Relaxed surfaces of La3TaSe3S4 (P63)

Miller indices refer to the conventional cell with roughly a = 10.8 Å, c = 6.0 Å. A slab's termination, or an adsorbate's site, needn't be the most stable one. Unless it was free, the lattice is the bulk crystal's, which may come from another functional.

A (10-10) slab (12 La, 16 S, 12 Se and 4 Ta atoms), relaxed in r2SCAN:
44
Lattice="6.0109 0 0 0 10.6398 0 0 0 33.6327" pbc="T T F"
S 0.178 1.603 7.857
S 0.205 8.61 8.333
Ta 0.997 10.598 9.141
La 1.441 5.998 9.172
Se 4.448 5.699 9.294
S 3.265 0.014 9.351
La 4.593 2.694 10.1
Se 1.619 3.484 10.584
La 4.511 8.399 11.006
S 0.058 0.28 11.235
Se 1.558 7.589 11.46
Se 4.606 2.959 13.032
S 3.061 10.275 13.229
La 1.525 2.214 13.286
Se 4.578 7.222 13.774
La 1.488 7.816 14.382
Se 1.582 4.857 14.66
S 0.251 10.638 15.299
Ta 3.981 10.632 15.289
La 4.521 4.739 15.405
S 3.054 1.953 16.011
S 3.052 9.015 16.624
S 0.046 6.945 17.008
S 0.048 3.367 17.622
La 1.516 0.581 18.227
Ta 0.975 5.327 18.344
S 3.257 5.322 18.334
Se 4.587 0.463 18.973
La 4.494 8.144 19.251
Se 1.572 8.738 19.858
La 4.53 3.106 20.346
S 0.056 5.685 20.404
Se 1.601 2.36 20.6
Se 4.563 8.371 22.172
S 3.063 5.04 22.398
La 1.505 7.561 22.627
Se 4.625 1.836 23.049
La 1.588 2.626 23.533
S 0.259 5.306 24.282
Se 1.443 10.26 24.339
Ta 4.003 5.362 24.492
La 4.447 9.962 24.46
S 3.21 7.349 25.299
S 3.184 3.717 25.775

A (10-10) slab (12 La, 16 S, 12 Se and 4 Ta atoms), relaxed in r2SCAN:
44
Lattice="6.0109 0 0 0 10.6398 0 0 0 32.3539" pbc="T T F"
S 2.838 4.859 7.99
Se 4.599 7.763 8.053
La 1.44 7.405 8.453
Se 4.605 1.905 8.604
La 1.504 2.512 9.241
Se 1.604 10.183 9.169
Ta 3.991 5.409 9.916
La 4.546 10.06 10.096
S 0.261 5.236 10.189
S 3.039 7.259 10.937
S 3.141 3.788 11.339
S 0.107 1.566 11.767
S 0.096 8.663 12.294
La 1.547 5.837 13.03
S 3.282 10.603 13.027
Ta 1.002 10.591 13.12
Se 4.633 5.715 13.857
La 4.54 2.776 14.06
Se 1.618 3.309 14.553
La 4.521 8.395 15.034
S 0.046 0.307 15.172
Se 1.6 7.728 15.316
Se 4.605 2.912 17.038
S 3.051 10.333 17.182
La 1.516 2.245 17.319
Se 4.624 7.331 17.801
La 1.534 7.864 18.294
Se 1.628 4.924 18.497
Ta 4.007 0.049 19.234
S 0.276 0.037 19.327
La 4.552 4.803 19.324
S 3.101 1.977 20.06
S 3.112 9.073 20.587
S 0.135 6.852 21.015
S 0.034 3.381 21.417
S 3.266 5.403 22.165
La 1.541 0.58 22.257
Ta 0.986 5.231 22.438
La 4.509 8.128 23.112
Se 4.61 0.456 23.184
Se 1.6 8.734 23.75
La 4.445 3.234 23.901
Se 1.593 2.876 24.301
S 5.843 5.781 24.364

A (11-20) slab (12 La, 16 S, 12 Se and 4 Ta atoms), relaxed in r2SCAN with the first 16 atoms held:
44
Lattice="6.0109 0 0 0 18.4286 0 0 0 27.7626" pbc="T T F"
Se 1.593 11.68 11.655
La 4.522 12.438 11.786
S 3.065 4.389 12.848
Se 1.593 7.606 13.14
S 0.06 14.607 13.176
La 4.522 17.306 13.467
Se 4.598 10.072 13.573
La 4.522 7.113 13.731
La 1.517 2.101 14.032
Se 1.593 17.571 14.189
La 1.517 10.337 14.296
Se 4.598 1.608 14.623
S 3.065 13.036 14.587
S 0.06 4.825 14.914
La 1.517 15.205 15.977
Se 4.598 15.963 16.108
Se 1.712 16.755 7.925
Se 4.673 0.907 8.252
La 4.579 16.509 8.621
La 1.518 1.014 9.089
S 2.898 3.779 9.209
S 5.961 14.034 9.614
Se 4.662 6.496 10.758
La 1.493 5.839 10.85
S 0.106 17.44 10.965
Ta 3.984 3.168 11.124
S 0.265 3.046 11.249
Ta 0.984 15.307 11.2
S 3.277 15.342 11.252
S 3.115 1.079 11.556
S 0.109 8.135 16.206
S 3.27 6.168 16.514
S 0.272 12.301 16.511
Ta 0.979 6.046 16.639
Ta 3.989 12.336 16.563
S 3.111 10.203 16.797
La 4.498 3.375 16.912
Se 1.657 2.718 17.004
S 2.956 13.609 18.149
S 5.904 5.435 18.554
La 4.523 8.2 18.674
La 1.574 11.134 19.141
Se 1.667 8.307 19.51
Se 4.718 10.888 19.838

A (13-40) slab (24 La, 32 S, 24 Se and 8 Ta atoms), relaxed in r2SCAN with the first 44 atoms held:
88
Lattice="6.0109 0 0 0 38.3622 0 0 0 29.4851" pbc="T T F"
S 0.262 4.426 12.613
Ta 3.989 4.426 12.613
Se 4.598 11.804 12.931
La 1.517 32.307 13.026
S 3.065 14.933 13.082
La 4.522 23.911 13.113
S 0.06 35.169 13.119
Se 1.593 9.315 13.198
Se 1.593 23.146 13.197
S 0.06 0.42 13.428
La 4.522 29.053 13.378
S 3.065 2.531 13.501
La 1.517 12.26 13.551
Se 4.598 18.167 13.732
Se 4.598 31.998 13.731
S 3.065 6.144 13.81
La 1.517 17.403 13.816
S 0.06 26.38 13.847
La 4.522 9.006 13.903
Se 1.593 29.509 13.998
Ta 0.983 36.887 14.317
S 3.267 36.887 14.317
S 0.262 14.755 15.168
Ta 3.989 14.755 15.168
Se 4.598 22.133 15.487
La 1.517 4.273 15.582
S 3.065 25.261 15.638
S 0.06 7.136 15.675
La 4.522 34.239 15.669
Se 1.593 19.644 15.754
Se 1.593 33.474 15.753
La 4.522 1.019 15.934
S 0.06 10.749 15.984
S 3.065 12.859 16.057
La 1.517 22.588 16.107
Se 4.598 3.964 16.287
Se 4.598 28.496 16.288
S 3.065 16.472 16.366
La 1.517 27.731 16.372
S 0.06 36.708 16.403
La 4.522 19.334 16.459
Se 1.593 1.475 16.554
Ta 0.983 8.853 16.872
S 3.267 8.853 16.872
Se 4.703 29.517 7.79
S 2.885 32.529 7.945
Se 1.735 26.948 8.204
La 1.546 29.849 8.588
Se 4.619 35.453 8.679
La 4.602 26.914 8.935
La 1.454 34.907 8.959
Ta 3.987 32.567 9.957
S 0.264 32.396 10.107
Se 4.574 1.469 10.401
Se 1.58 37.387 10.48
S 2.945 4.538 10.582
S 5.97 24.823 10.587
S 0.113 28.47 10.934
S 3.143 30.654 10.927
La 1.449 1.903 11.132
Se 4.706 7.665 11.201
S 3.026 34.172 11.331
La 4.533 37.034 11.266
La 1.529 6.982 11.472
Ta 0.991 26.489 11.758
S 3.285 26.545 11.794
S 0.279 25.096 17.691
Ta 3.997 25.152 17.728
La 4.534 6.297 18.013
La 1.527 14.608 18.219
S 0.021 17.47 18.154
Se 1.701 5.614 18.284
La 4.455 11.377 18.353
S 0.137 20.987 18.559
S 3.119 23.171 18.551
S 5.951 8.741 18.903
S 2.965 26.818 18.898
Se 4.585 14.254 19.005
Se 1.568 11.811 19.084
S 3.269 19.245 19.378
Ta 0.981 19.075 19.528
La 4.459 16.734 20.526
La 1.596 24.727 20.55
Se 1.614 16.189 20.807
La 4.552 21.793 20.897
Se 4.74 24.693 21.281
S 5.89 19.113 21.54
Se 1.698 22.124 21.695

A (21-30) slab (18 La, 24 S, 18 Se and 6 Ta atoms), relaxed in r2SCAN with the first 32 atoms held:
66
Lattice="6.0109 0 0 0 28.1502 0 0 0 29.8933" pbc="T T F"
Se 4.598 18.494 12.194
Se 4.598 5.704 12.314
S 0.06 13.089 12.52
S 0.06 23.023 12.661
La 1.517 18.618 12.954
La 4.522 25.618 13.457
S 3.065 21.213 13.749
S 3.065 2.997 13.891
Se 1.593 10.382 14.097
Se 1.593 25.742 14.216
La 4.522 11.102 14.369
Ta 0.983 14.075 14.366
S 3.267 14.075 14.366
S 0.06 16.168 14.435
La 1.517 0.527 14.621
Se 1.593 6.101 14.785
Se 4.598 28.081 15.108
La 4.522 5.506 15.273
S 3.065 18.015 15.458
S 0.262 20.107 15.527
Ta 3.989 20.107 15.527
La 1.517 23.08 15.524
Se 4.598 8.44 15.677
Se 4.598 23.8 15.796
S 0.06 3.035 16.002
S 0.06 12.969 16.144
La 1.517 8.565 16.436
La 4.522 15.564 16.94
S 3.065 11.16 17.232
S 3.065 21.094 17.374
Se 1.593 0.329 17.58
Se 1.593 15.688 17.699
Se 1.679 26.138 7.91
La 4.548 25.758 8.552
Se 4.632 0.462 8.731
S 5.912 23.136 9.065
La 1.473 0.406 9.557
S 2.89 3.12 10.24
Se 1.558 20.496 10.654
Ta 0.963 24.08 10.843
S 3.258 24.139 10.913
La 4.434 21.221 11.014
S 0.088 26.222 11.02
Se 1.72 16.065 11.387
Ta 3.942 2.081 11.973
La 4.547 15.611 12.002
S 3.069 28.107 11.987
S 0.222 2.04 12.061
La 1.469 4.864 12.211
La 4.474 1.168 17.682
S 3.228 3.993 17.833
Ta 0.936 3.951 17.921
S 0.063 6.076 17.906
La 1.541 18.572 17.891
Se 4.725 18.117 18.506
S 3.093 7.96 18.873
La 1.428 12.961 18.879
S 0.253 10.043 18.98
Ta 3.968 10.103 19.051
Se 4.563 13.686 19.24
S 5.895 2.912 19.654
La 4.479 5.627 20.336
S 2.907 11.046 20.829
Se 1.627 5.57 21.162
La 1.542 8.425 21.341
Se 4.684 8.045 21.983
